Relaxed structures from a DFT study of interstitial H at the coherent interface of C54 TiSi2(001) with O-terminated α-quartz SiO2(0001)

They can include metastable forms and reference structures, such as a clean host or a free molecule. Learned potentials proposed many of the starting structures, and made any amorphous part.

A periodic cell (HO36Si53Ti19), relaxed in r2SCAN with the first 18 atoms held:
109
Lattice="7.1153 4.1324 0 -7.1577 4.1324 0 -1.769 0.4366 24.2586" pbc="T T T"
Si -3.811 5.605 0.044
Si -1.422 1.471 0.061
Si 0.935 5.606 0.055
Si -5.928 4.084 0.247
Si -1.172 4.086 0.249
Si 3.59 4.079 0.243
Si -2.284 0.858 21.632
Si -4.676 4.954 21.62
Si 0.068 4.98 21.626
O -5.15 3.595 22.317
O -0.385 3.609 22.315
O -2.787 7.751 22.315
O -2.396 1.996 22.814
O -4.781 6.104 22.794
O -0.05 6.122 22.802
Ti -5.499 3.092 24.097
Ti -0.74 3.095 24.093
Ti -3.137 7.232 24.092
Ti -0.177 0.674 2.196
Si -2.569 2.071 2.247
Si 2.189 2.066 2.241
Ti -2.578 4.805 2.197
Ti 2.182 4.805 2.188
Si -0.212 6.203 2.244
Si -4.95 3.379 2.273
Si -0.191 3.378 2.276
Si 4.565 3.377 2.274
Si -0.153 2.057 4.385
Si -2.602 3.411 4.371
Si 2.158 3.409 4.354
Ti -4.956 4.801 4.381
Ti -0.2 4.805 4.383
Ti 4.561 4.802 4.383
Si -2.547 6.181 4.388
Si 2.214 6.182 4.373
Si -0.254 7.546 4.362
Si 0.969 1.333 6.497
Ti -1.385 2.728 6.529
Ti 3.369 2.736 6.513
Si -3.732 4.143 6.504
Si 1.031 4.123 6.483
Si 5.783 4.134 6.515
Si -1.422 5.468 6.513
Si 3.327 5.47 6.498
Ti 0.981 6.867 6.494
Ti -3.706 2.719 8.623
Ti 0.961 2.733 8.615
Si -6.15 4.116 8.629
Si 3.387 4.128 8.648
Si -3.798 5.493 8.638
Si 0.973 5.463 8.596
Ti -1.398 6.859 8.642
Si -1.389 1.326 8.694
Si -1.369 4.133 8.677
Si -4.986 3.349 10.631
Si 2.125 2.036 10.699
Si 4.588 3.493 10.729
Si -0.07 6.089 10.687
Si -2.613 1.917 10.846
Si -0.174 3.541 10.791
Ti -2.652 4.816 10.787
Ti 2.161 4.751 10.846
Ti -0.087 0.645 10.926
Si -1.587 3.081 12.536
Si 3.27 3.008 12.579
Ti -4.973 4.461 12.751
O 2.478 4.476 12.986
O -6.944 4.715 12.964
O -2.554 4.45 13.085
H -4.849 6.173 13.323
O -5.053 2.84 13.742
O -2.797 6.958 13.833
O -0.907 2.662 13.977
Si 2.421 5.522 14.288
Si -0.127 1.296 14.391
Si -2.406 5.5 14.399
O -0.931 5.534 14.969
O 3.862 5.564 14.989
O -5.868 5.678 15.138
O 1.459 4.85 15.407
O -0.959 0.45 15.475
O -3.421 4.921 15.506
Si 0.038 4.993 16.144
Si 4.741 4.932 16.175
Si -4.852 5.061 16.242
O -0.468 3.588 16.741
O -5.306 3.615 16.761
O 4.149 3.569 16.777
O -2.262 1.855 17.39
O 0.04 6.012 17.394
O -4.801 6.026 17.52
Si -1.366 3.056 17.985
Si 0.937 7.198 18.013
Si 3.315 3.066 18.068
O -7.139 4.2 18.626
O -2.329 4.207 18.578
O 2.387 4.232 18.659
O -5.191 2.575 19.189
O -0.407 2.558 19.18
O -2.834 6.677 19.207
Si -7.053 5.301 19.818
Si -2.291 5.278 19.801
Si 2.459 5.335 19.842
O -5.544 5.455 20.347
O -0.786 5.458 20.336
O -3.144 1.369 20.357
O -3.17 4.803 21.062
O -7.931 4.862 21.09
O 1.59 4.877 21.112

A periodic cell (HO36Si53Ti19), relaxed in r2SCAN with the first 18 atoms held:
109
Lattice="7.1153 4.1324 0 -7.1577 4.1324 0 -1.769 0.4366 24.2586" pbc="T T T"
Si -3.811 5.605 0.044
Si -1.422 1.471 0.061
Si 0.935 5.606 0.055
Si -5.928 4.084 0.247
Si -1.172 4.086 0.249
Si 3.59 4.079 0.243
Si -2.284 0.858 21.632
Si -4.676 4.954 21.62
Si 0.068 4.98 21.626
O -5.15 3.595 22.317
O -0.385 3.609 22.315
O -2.787 7.751 22.315
O -2.396 1.996 22.814
O -4.781 6.104 22.794
O -0.05 6.122 22.802
Ti -5.499 3.092 24.097
Ti -0.74 3.095 24.093
Ti -3.137 7.232 24.092
Ti -0.173 0.676 2.198
Si 2.196 2.069 2.243
Ti -2.572 4.809 2.198
Ti 2.187 4.808 2.193
Si -0.206 6.204 2.246
Si -2.563 2.074 2.253
Si -4.945 3.384 2.278
Si -0.187 3.382 2.279
Si 4.567 3.381 2.279
Si -0.135 2.06 4.389
Si -2.585 3.415 4.375
Si 2.171 3.414 4.362
Ti -4.941 4.808 4.39
Ti -0.181 4.808 4.389
Ti 4.582 4.801 4.393
Si -2.521 6.183 4.392
Si 2.229 6.182 4.383
Si -0.238 7.548 4.372
Si 0.991 1.353 6.515
Ti -1.368 2.726 6.531
Ti 3.395 2.731 6.51
Si -3.713 4.146 6.513
Si 1.043 4.123 6.504
Si 5.811 4.125 6.538
Si -1.401 5.472 6.534
Si 3.351 5.465 6.51
Ti 0.999 6.876 6.505
Ti -3.704 2.721 8.63
Si -6.11 4.146 8.64
Si 3.449 4.111 8.643
Si -3.769 5.489 8.642
Si 0.993 5.465 8.59
Si -1.354 1.337 8.686
Ti 1.015 2.747 8.662
Si -1.349 4.125 8.67
Ti -1.345 6.846 8.717
Si -5.038 3.297 10.641
Si -2.58 1.903 10.822
Si 2.17 1.969 10.792
Si 4.576 3.461 10.751
Si -0.171 3.573 10.775
Ti -2.679 4.73 10.777
Ti 2.193 4.742 10.752
Ti -0.091 0.704 10.904
Si -0.11 6.054 10.905
H -0.472 6.314 12.345
Si -1.555 3.073 12.52
Si 3.227 3.015 12.565
Ti -5.004 4.427 12.752
O -6.983 4.685 12.928
O 2.445 4.477 12.978
O -2.573 4.395 13.1
O -5.031 2.843 13.815
O -3.069 6.816 13.946
O -0.848 2.676 13.963
Si -0.073 1.301 14.348
Si 2.43 5.504 14.293
Si -2.436 5.409 14.426
O 3.9 5.484 14.949
O -5.695 5.582 14.912
O -0.944 5.559 14.95
O 1.461 4.852 15.422
O -0.865 0.521 15.51
O -3.335 4.773 15.601
Si 0.026 5.006 16.129
Si 4.789 4.931 16.166
Si -4.816 5.021 16.19
O -0.476 3.593 16.718
O -5.366 3.634 16.755
O 4.236 3.557 16.783
O -2.272 1.868 17.37
O 0.013 6.011 17.39
O -4.826 6.077 17.398
Si -1.364 3.058 17.97
Si 3.321 3.062 18.022
Si 0.909 7.194 18.015
O -7.165 4.184 18.649
O -2.327 4.193 18.585
O 2.402 4.233 18.622
O -5.194 2.564 19.168
O -0.394 2.553 19.156
O -2.881 6.641 19.19
Si -7.054 5.303 19.819
Si -2.299 5.267 19.802
Si 2.461 5.323 19.82
O -5.539 5.448 20.338
O -0.797 5.467 20.342
O -3.147 1.356 20.352
O -3.17 4.793 21.069
O -7.927 4.881 21.1
O 1.582 4.866 21.085

A periodic cell (HO36Si53Ti19), relaxed in r2SCAN with the first 18 atoms held:
109
Lattice="7.1153 4.1324 0 -7.1577 4.1324 0 -1.769 0.4366 24.2586" pbc="T T T"
Si -3.811 5.605 0.044
Si -1.422 1.471 0.061
Si 0.935 5.606 0.055
Si -5.928 4.084 0.247
Si -1.172 4.086 0.249
Si 3.59 4.079 0.243
Si -2.284 0.858 21.632
Si -4.676 4.954 21.62
Si 0.068 4.98 21.626
O -5.15 3.595 22.317
O -0.385 3.609 22.315
O -2.787 7.751 22.315
O -2.396 1.996 22.814
O -4.781 6.104 22.794
O -0.05 6.122 22.802
Ti -5.499 3.092 24.097
Ti -0.74 3.095 24.093
Ti -3.137 7.232 24.092
Ti -0.167 0.681 2.198
Si 2.2 2.071 2.242
Ti -2.566 4.813 2.199
Ti 2.192 4.812 2.192
Si -0.2 6.209 2.245
Si -2.558 2.08 2.252
Si -4.938 3.389 2.275
Si -0.181 3.386 2.278
Si 4.574 3.383 2.277
Si -0.123 2.065 4.39
Si -2.575 3.419 4.377
Si 2.189 3.416 4.36
Ti -4.927 4.81 4.388
Ti -0.171 4.812 4.388
Ti 4.593 4.806 4.389
Si -2.509 6.19 4.394
Si 2.24 6.188 4.377
Si -0.226 7.553 4.367
Si 1.002 1.351 6.51
Ti -1.35 2.74 6.536
Ti 3.41 2.738 6.517
Si 1.059 4.125 6.493
Si 5.825 4.14 6.528
Si -3.694 4.159 6.52
Si -1.389 5.47 6.533
Si 3.372 5.482 6.5
Ti 1.017 6.883 6.497
Ti -3.689 2.729 8.62
Ti 1.039 2.738 8.64
Si -6.076 4.147 8.638
Si 3.432 4.145 8.632
Si 1.013 5.468 8.572
Si -1.337 1.352 8.69
Si -1.315 4.129 8.712
Si -3.745 5.496 8.677
Ti -1.352 6.873 8.674
Si -4.954 3.356 10.643
Si 4.597 3.556 10.72
Si -0.091 6.054 10.744
Si -2.58 1.931 10.828
Si 2.157 1.992 10.816
Si -0.096 3.503 10.797
Ti 2.174 4.78 10.773
Ti -0.064 0.671 10.901
Ti -2.541 4.898 10.865
H -1.131 5.865 11.935
Si 3.275 3.04 12.528
Si -1.565 3.068 12.523
Ti -4.991 4.391 12.774
O -6.985 4.632 12.933
O 2.472 4.475 12.986
O -2.651 4.329 13.16
O -5.071 2.817 13.835
O -0.833 2.656 13.949
O -3.104 6.778 13.94
Si -0.075 1.274 14.34
Si 2.427 5.485 14.308
Si -2.461 5.385 14.447
O -0.951 5.534 14.924
O -5.698 5.564 14.91
O 3.895 5.49 14.968
O 1.453 4.823 15.426
O -0.873 0.508 15.508
O -3.336 4.783 15.653
Si 0.013 4.993 16.12
Si 4.787 4.92 16.176
Si -4.833 5.019 16.206
O -0.496 3.585 16.714
O 4.223 3.545 16.78
O -5.379 3.628 16.761
O -2.27 1.849 17.386
O -0.003 6.007 17.375
O -4.855 6.081 17.409
Si -1.368 3.049 17.976
Si 3.31 3.056 18.024
Si 0.893 7.183 18.015
O -2.333 4.18 18.594
O 2.401 4.232 18.625
O -7.177 4.175 18.651
O -0.389 2.55 19.155
O -5.209 2.555 19.167
O -2.885 6.631 19.185
Si -7.054 5.298 19.819
Si -2.3 5.262 19.803
Si 2.459 5.322 19.823
O -5.538 5.441 20.335
O -0.797 5.464 20.339
O -3.148 1.358 20.352
O -3.168 4.795 21.074
O -7.927 4.881 21.101
O 1.583 4.864 21.089

A periodic cell (HO36Si53Ti19), relaxed in r2SCAN with the first 18 atoms held:
109
Lattice="7.1153 4.1324 0 -7.1577 4.1324 0 -1.769 0.4366 24.2586" pbc="T T T"
Si -3.811 5.605 0.044
Si -1.422 1.471 0.061
Si 0.935 5.606 0.055
Si -5.928 4.084 0.247
Si -1.172 4.086 0.249
Si 3.59 4.079 0.243
Si -2.284 0.858 21.632
Si -4.676 4.954 21.62
Si 0.068 4.98 21.626
O -5.15 3.595 22.317
O -0.385 3.609 22.315
O -2.787 7.751 22.315
O -2.396 1.996 22.814
O -4.781 6.104 22.794
O -0.05 6.122 22.802
Ti -5.499 3.092 24.097
Ti -0.74 3.095 24.093
Ti -3.137 7.232 24.092
Ti -0.181 0.671 2.191
Si -2.574 2.073 2.242
Si 2.184 2.066 2.237
Ti -2.583 4.805 2.192
Ti 2.178 4.801 2.187
Si -0.216 6.197 2.247
Si -4.952 3.375 2.27
Si -0.195 3.379 2.276
Si 4.563 3.373 2.273
Si -0.155 2.053 4.38
Si -2.617 3.412 4.356
Si 2.146 3.407 4.357
Ti -4.971 4.805 4.374
Ti -0.209 4.799 4.391
Ti 4.553 4.799 4.375
Si -2.56 6.18 4.388
Si 2.199 6.179 4.369
Si -0.255 7.542 4.356
Si 0.956 1.335 6.509
Ti -1.401 2.721 6.497
Ti 3.356 2.731 6.522
Si 1.012 4.101 6.505
Si 5.771 4.12 6.506
Si -3.747 4.161 6.479
Si 3.325 5.449 6.474
Si -1.434 5.467 6.52
Ti 0.967 6.866 6.496
Ti -3.773 2.731 8.53
Si -1.396 1.306 8.616
Si -6.177 4.112 8.635
Si 0.941 5.456 8.597
Ti 0.961 2.72 8.669
Si -1.412 4.104 8.658
Si 3.355 4.135 8.665
Si -3.815 5.475 8.662
Ti -1.435 6.849 8.663
Si -2.622 1.999 10.625
Si -4.969 3.345 10.619
Si -0.146 6.016 10.673
Si 2.138 1.972 10.804
Si -0.293 3.392 10.81
Si 4.575 3.587 10.769
Ti -2.668 4.677 10.811
Ti -0.096 0.615 10.916
Ti 2.133 4.795 10.863
Si 3.27 3.001 12.568
Si -1.454 3.023 12.748
Ti -5.012 4.405 12.779
H -2.325 1.844 12.916
O 2.481 4.464 13.016
O -6.988 4.709 12.971
O -2.427 4.398 13.134
O -4.98 2.821 13.835
O -3.05 6.787 13.963
O -0.479 2.854 14.096
Si 2.482 5.491 14.341
Si 0.05 1.354 14.407
Si -2.352 5.42 14.455
O -5.543 5.48 14.897
O 3.94 5.483 15.02
O -0.862 5.632 14.963
O 1.515 4.852 15.475
O -0.784 0.61 15.563
O -3.202 4.745 15.648
Si -4.691 4.988 16.219
Si 0.073 5.038 16.156
Si 4.861 4.96 16.221
O -5.257 3.622 16.811
O -0.453 3.645 16.767
O 4.338 3.571 16.83
O -2.24 1.902 17.419
O -4.753 6.098 17.377
O 0.047 6.058 17.404
Si -1.346 3.105 18.007
Si 3.364 3.092 18.031
Si 0.947 7.226 18.042
O -7.13 4.242 18.626
O -2.332 4.232 18.6
O 2.425 4.267 18.597
O -5.204 2.586 19.227
O -0.384 2.601 19.2
O -2.883 6.676 19.238
Si -7.047 5.333 19.827
Si -2.299 5.295 19.826
Si 2.461 5.327 19.828
O -5.531 5.463 20.341
O -0.793 5.486 20.349
O -3.147 1.361 20.357
O -3.164 4.798 21.086
O 1.58 4.842 21.081
O -7.928 4.878 21.091

A periodic cell (HO36Si53Ti19), relaxed in r2SCAN with the first 18 atoms held:
109
Lattice="7.1153 4.1324 0 -7.1577 4.1324 0 -1.769 0.4366 24.2586" pbc="T T T"
Si -3.811 5.605 0.044
Si -1.422 1.471 0.061
Si 0.935 5.606 0.055
Si -5.928 4.084 0.247
Si -1.172 4.086 0.249
Si 3.59 4.079 0.243
Si -2.284 0.858 21.632
Si -4.676 4.954 21.62
Si 0.068 4.98 21.626
O -5.15 3.595 22.317
O -0.385 3.609 22.315
O -2.787 7.751 22.315
O -2.396 1.996 22.814
O -4.781 6.104 22.794
O -0.05 6.122 22.802
Ti -5.499 3.092 24.097
Ti -0.74 3.095 24.093
Ti -3.137 7.232 24.092
Ti -0.181 0.668 2.196
Si 2.187 2.061 2.246
Ti -2.58 4.8 2.198
Ti 2.179 4.799 2.19
Si -0.213 6.196 2.249
Si -2.573 2.068 2.251
Si -4.953 3.376 2.276
Si -0.196 3.373 2.28
Si 4.561 3.37 2.275
Si -0.153 2.049 4.392
Si -2.604 3.404 4.376
Si 2.155 3.405 4.359
Ti -4.959 4.796 4.389
Ti -0.203 4.798 4.391
Ti 4.561 4.794 4.385
Si -2.547 6.175 4.392
Si 2.208 6.176 4.375
Si -0.261 7.54 4.368
Si 0.968 1.321 6.519
Ti -1.391 2.708 6.538
Ti 3.366 2.727 6.512
Si -3.734 4.139 6.51
Si 1.018 4.104 6.5
Si 5.789 4.13 6.525
Si -1.424 5.461 6.528
Si 3.326 5.455 6.501
Ti 0.977 6.858 6.497
Ti -3.705 2.716 8.608
Ti 0.983 2.718 8.648
Si -6.144 4.101 8.648
Si 3.401 4.129 8.646
Si -3.81 5.482 8.644
Si 0.995 5.452 8.594
Si -1.406 1.309 8.739
Si -1.367 4.109 8.676
Ti -1.41 6.851 8.661
Si -4.976 3.304 10.651
Si -0.07 6.055 10.671
Si 2.125 1.94 10.755
Si 4.582 3.433 10.828
Si -0.177 3.536 10.782
Ti -2.645 4.776 10.767
Si -2.685 1.924 10.863
Ti 2.198 4.729 10.852
Ti -7.276 4.653 10.964
H -1.531 7.978 11.941
Si -1.552 3.048 12.534
Si 3.128 2.907 12.651
Ti -4.927 4.456 12.749
O 2.387 4.415 13.028
O -6.86 4.699 12.989
O -2.511 4.418 13.082
O -4.962 2.838 13.799
O -2.955 6.869 13.926
O -0.832 2.662 13.971
Si 2.458 5.501 14.306
Si -0.021 1.316 14.392
Si -2.388 5.439 14.416
O 3.94 5.46 14.93
O -0.889 5.554 14.931
O -5.687 5.659 15.019
O -0.834 0.513 15.525
O 1.509 4.888 15.473
O -3.308 4.808 15.579
Si 0.056 5.027 16.142
Si 4.818 4.932 16.166
Si -4.772 5.04 16.227
O -0.452 3.617 16.733
O -5.312 3.637 16.769
O 4.259 3.569 16.802
O -2.258 1.891 17.354
O 0.016 6.046 17.39
O -4.761 6.058 17.465
Si -1.358 3.079 17.97
Si 0.928 7.216 18.015
Si 3.354 3.083 18.051
O -7.145 4.218 18.632
O -2.326 4.22 18.575
O 2.414 4.249 18.628
O -5.202 2.578 19.187
O -0.405 2.573 19.169
O -2.846 6.68 19.228
Si -7.053 5.32 19.819
Si -2.294 5.281 19.805
Si 2.46 5.336 19.829
O -5.542 5.463 20.348
O -0.791 5.464 20.342
O -3.148 1.37 20.359
O -3.171 4.794 21.064
O -7.93 4.878 21.093
O 1.584 4.866 21.093

A periodic cell (HO36Si53Ti19), relaxed in r2SCAN with the first 18 atoms held:
109
Lattice="7.1153 4.1324 0 -7.1577 4.1324 0 -1.769 0.4366 24.2586" pbc="T T T"
Si -3.811 5.605 0.044
Si -1.422 1.471 0.061
Si 0.935 5.606 0.055
Si -5.928 4.084 0.247
Si -1.172 4.086 0.249
Si 3.59 4.079 0.243
Si -2.284 0.858 21.632
Si -4.676 4.954 21.62
Si 0.068 4.98 21.626
O -5.15 3.595 22.317
O -0.385 3.609 22.315
O -2.787 7.751 22.315
O -2.396 1.996 22.814
O -4.781 6.104 22.794
O -0.05 6.122 22.802
Ti -5.499 3.092 24.097
Ti -0.74 3.095 24.093
Ti -3.137 7.232 24.092
Ti -0.184 0.664 2.197
Si 2.182 2.057 2.246
Ti -2.585 4.795 2.2
Ti 2.174 4.796 2.192
Si -0.219 6.193 2.247
Si -2.575 2.062 2.253
Si -4.958 3.37 2.276
Si -0.199 3.369 2.277
Si 4.556 3.368 2.279
Si -0.166 2.046 4.385
Si -2.617 3.4 4.38
Si 2.147 3.399 4.361
Ti -4.964 4.79 4.388
Ti -0.212 4.795 4.388
Ti 4.548 4.792 4.394
Si -2.558 6.17 4.395
Si 2.203 6.173 4.382
Si -0.265 7.536 4.366
Si 0.953 1.322 6.49
Ti -1.398 2.708 6.535
Ti 3.354 2.719 6.522
Si -3.747 4.125 6.529
Si 1.013 4.107 6.488
Si 5.767 4.112 6.522
Si -1.439 5.447 6.522
Si 3.313 5.466 6.52
Ti 0.962 6.849 6.502
Ti 0.947 2.71 8.616
Si -6.149 4.133 8.614
Si 0.952 5.442 8.605
Si -1.413 1.299 8.696
Ti -3.743 2.702 8.673
Si -1.4 4.104 8.678
Si 3.367 4.117 8.659
Si -3.845 5.467 8.659
Ti -1.435 6.843 8.655
Si -5.192 3.233 10.65
Si -0.161 6.005 10.699
Si 2.096 2.038 10.752
Si 4.487 3.432 10.76
Si -0.184 3.478 10.769
Ti -2.625 4.835 10.798
Si -2.571 1.833 10.896
Ti -7.273 4.718 10.921
Ti 2.146 4.73 10.874
H -3.959 3.761 11.613
Si -1.537 3.059 12.575
Si 3.187 2.889 12.691
Ti -4.999 4.554 12.793
O -7.008 4.638 12.936
O 2.465 4.441 13.018
O -2.349 4.479 13.114
O -4.923 2.871 13.775
O -2.852 6.938 13.946
O -0.769 2.664 13.986
Si 2.503 5.535 14.29
Si -0.058 1.26 14.364
Si -2.307 5.498 14.433
O -5.66 5.5 14.885
O 3.979 5.514 14.936
O -0.828 5.62 14.992
O 1.559 4.901 15.458
O -0.82 0.513 15.558
O -3.262 4.845 15.563
Si -4.743 5.024 16.176
Si 0.121 5.037 16.164
Si 4.826 4.954 16.179
O -0.406 3.626 16.738
O -5.254 3.638 16.782
O 4.255 3.596 16.805
O -2.235 1.912 17.364
O 0.09 6.036 17.427
O -4.806 6.109 17.359
Si -1.327 3.097 17.969
Si 3.322 3.09 18.022
Si 0.976 7.233 18.031
O -7.117 4.231 18.624
O -2.304 4.234 18.563
O 2.396 4.259 18.617
O -5.164 2.603 19.212
O -0.39 2.585 19.179
O -2.895 6.66 19.2
Si -7.048 5.326 19.821
Si -2.299 5.286 19.8
Si 2.463 5.337 19.828
O -5.537 5.47 20.348
O -3.142 1.355 20.353
O -0.8 5.482 20.35
O -3.173 4.79 21.058
O -7.929 4.876 21.087
O 1.581 4.865 21.086

A periodic cell (HO36Si53Ti19), relaxed in r2SCAN with the first 18 atoms held:
109
Lattice="7.1153 4.1324 0 -7.1577 4.1324 0 -1.769 0.4366 24.2586" pbc="T T T"
Si -3.811 5.605 0.044
Si -1.422 1.471 0.061
Si 0.935 5.606 0.055
Si -5.928 4.084 0.247
Si -1.172 4.086 0.249
Si 3.59 4.079 0.243
Si -2.284 0.858 21.632
Si -4.676 4.954 21.62
Si 0.068 4.98 21.626
O -5.15 3.595 22.317
O -0.385 3.609 22.315
O -2.787 7.751 22.315
O -2.396 1.996 22.814
O -4.781 6.104 22.794
O -0.05 6.122 22.802
Ti -5.499 3.092 24.097
Ti -0.74 3.095 24.093
Ti -3.137 7.232 24.092
Ti -0.159 0.679 2.196
Si 2.209 2.07 2.242
Ti -2.559 4.811 2.198
Ti 2.2 4.809 2.192
Si -0.193 6.205 2.243
Si -2.549 2.076 2.251
Si -4.93 3.385 2.272
Si -0.172 3.384 2.275
Si 4.582 3.381 2.276
Si -0.094 2.061 4.381
Si -2.547 3.411 4.374
Si 2.222 3.41 4.363
Ti -4.894 4.802 4.384
Ti -0.14 4.806 4.384
Ti 4.623 4.801 4.389
Si -2.48 6.188 4.393
Si 2.271 6.181 4.376
Si -0.195 7.545 4.362
Si 1.036 1.336 6.494
Ti -1.314 2.73 6.527
Ti 3.447 2.718 6.527
Si -3.657 4.149 6.521
Si 1.091 4.125 6.485
Si 5.858 4.122 6.524
Si -1.359 5.457 6.534
Si 3.408 5.469 6.501
Ti 1.047 6.877 6.494
Ti -3.654 2.725 8.617
Ti 1.139 2.717 8.606
Si 3.502 4.123 8.626
Si -6.034 4.154 8.629
Si 1.054 5.47 8.568
Si -1.257 1.345 8.662
Si -1.268 4.115 8.702
Si -3.663 5.466 8.727
Ti -1.291 6.856 8.684
Si -4.946 3.352 10.639
Si -2.528 1.868 10.723
Si 0.091 3.525 10.678
Si 4.657 3.501 10.745
Ti 2.253 4.817 10.727
Si 2.229 2.009 10.846
Si -0.046 6.04 10.769
Ti -0.05 0.716 10.909
Ti -2.478 4.774 11.032
H -1.016 5.753 12.009
Si -1.266 2.862 12.303
Si 3.32 3.148 12.568
Ti -4.976 4.329 12.802
O 2.486 4.568 12.948
O -6.963 4.635 12.952
O -3.017 4.588 13.164
O -0.853 2.645 13.888
O -5.184 2.819 13.88
O -3.12 6.965 14.021
Si 2.373 5.498 14.328
Si -0.095 1.277 14.357
Si -2.579 5.488 14.455
O -1.034 5.522 14.875
O 3.815 5.549 15.03
O -5.743 5.602 14.962
O 1.371 4.778 15.376
O -0.936 0.523 15.499
O -3.371 4.893 15.725
Si -0.068 4.988 16.071
Si 4.734 4.93 16.192
Si -4.879 5.055 16.253
O -0.565 3.585 16.691
O 4.173 3.549 16.789
O -5.401 3.638 16.767
O -0.035 6.008 17.328
O -2.293 1.831 17.424
O -4.92 6.094 17.475
Si -1.39 3.044 17.98
Si 3.282 3.056 18.048
Si 0.861 7.169 18.003
O -2.348 4.171 18.615
O -7.202 4.162 18.652
O 2.387 4.237 18.651
O -0.384 2.549 19.141
O -2.89 6.631 19.19
O 1.872 6.68 19.161
Si -7.058 5.294 19.809
Si -2.303 5.264 19.81
Si 2.451 5.335 19.834
O -5.542 5.43 20.334
O -0.795 5.463 20.338
O -3.155 1.374 20.361
O -3.164 4.803 21.088
O -7.93 4.886 21.097
O 1.587 4.873 21.108

A periodic cell (O36Si53Ti19), relaxed in r2SCAN with the first 18 atoms held:
108
Lattice="7.1153 4.1324 0 -7.1577 4.1324 0 -1.769 0.4366 24.2586" pbc="T T T"
Si -3.811 5.605 0.044
Si -1.422 1.471 0.061
Si 0.935 5.606 0.055
Si -5.928 4.084 0.247
Si -1.172 4.086 0.249
Si 3.59 4.079 0.243
Si -2.284 0.858 21.632
Si -4.676 4.954 21.62
Si 0.068 4.98 21.626
O -5.15 3.595 22.317
O -0.385 3.609 22.315
O -2.787 7.751 22.315
O -2.396 1.996 22.814
O -4.781 6.104 22.794
O -0.05 6.122 22.802
Ti -5.499 3.092 24.097
Ti -0.74 3.095 24.093
Ti -3.137 7.232 24.092
Ti -0.165 0.675 2.196
Si -2.557 2.072 2.249
Si 2.203 2.067 2.244
Ti -2.566 4.807 2.199
Ti 2.194 4.805 2.193
Si -0.199 6.2 2.246
Si -4.937 3.38 2.273
Si -0.18 3.381 2.276
Si 4.577 3.376 2.274
Si -0.108 2.055 4.384
Si -2.561 3.405 4.372
Si 2.202 3.406 4.366
Ti -4.911 4.798 4.386
Ti -0.156 4.801 4.389
Ti 4.604 4.798 4.384
Si -2.504 6.183 4.394
Si 2.256 6.178 4.376
Si -0.212 7.543 4.361
Si 1.02 1.329 6.502
Ti -1.332 2.72 6.527
Ti 3.422 2.718 6.532
Si -3.681 4.14 6.515
Si 1.077 4.116 6.495
Si 5.837 4.126 6.51
Si -1.374 5.457 6.527
Si 3.383 5.461 6.502
Ti 1.025 6.868 6.494
Ti -3.647 2.719 8.614
Ti 1.112 2.713 8.628
Si -6.069 4.129 8.63
Si 3.486 4.124 8.649
Si 1.038 5.482 8.591
Si -1.272 1.321 8.66
Si -1.297 4.107 8.681
Si -3.691 5.455 8.701
Ti -1.321 6.853 8.66
Si -4.925 3.353 10.631
Si -2.549 1.804 10.722
Si 0.008 3.555 10.684
Si -0.012 6.093 10.698
Si 2.229 1.995 10.832
Si 4.658 3.434 10.793
Ti 2.237 4.816 10.789
Ti -0.05 0.677 10.929
Ti -2.557 4.656 10.941
Si -1.29 2.793 12.303
Si 3.292 3.103 12.616
Ti -4.934 4.369 12.786
O 2.474 4.548 12.961
O -6.927 4.641 12.965
O -2.912 4.614 13.101
O -0.849 2.639 13.888
O -5.109 2.84 13.864
O -3.101 6.959 14.051
Si 2.404 5.514 14.329
Si -0.066 1.283 14.366
Si -2.535 5.477 14.436
O -0.996 5.53 14.87
O 3.855 5.531 15.011
O -5.719 5.62 14.972
O 1.405 4.813 15.393
O -0.9 0.525 15.511
O -3.347 4.851 15.681
Si -0.041 5.003 16.077
Si 4.764 4.931 16.191
Si -4.842 5.045 16.242
O -0.536 3.598 16.692
O -5.378 3.636 16.765
O 4.206 3.555 16.8
O -0.029 6.023 17.333
O -2.279 1.849 17.41
O -4.867 6.08 17.468
Si -1.377 3.058 17.974
Si 0.875 7.181 18.001
Si 3.305 3.062 18.05
O -7.187 4.178 18.644
O -2.338 4.187 18.602
O 2.393 4.237 18.643
O -0.381 2.559 19.143
O -2.878 6.646 19.206
O 1.877 6.683 19.163
Si -7.055 5.303 19.808
Si -2.3 5.269 19.81
Si 2.452 5.333 19.831
O -5.541 5.437 20.336
O -0.793 5.464 20.34
O -3.155 1.373 20.361
O -3.166 4.798 21.082
O -7.931 4.887 21.092
O 1.586 4.87 21.103
